Relaxed crystal structures

Cu2MgSiS4 (I-42m), relaxed in r2SCANh:
{"group": "I-42m", "cell": {"a": 5.39, "c": 10.249}, "sites": [["Cu", "4d", 0, 0.5, 0.25], ["Mg", "2a", 0, 0, 0], ["Si", "2b", 0, 0, 0.5], ["S", "8i", 0.2246, 0.2246, 0.3751]]}
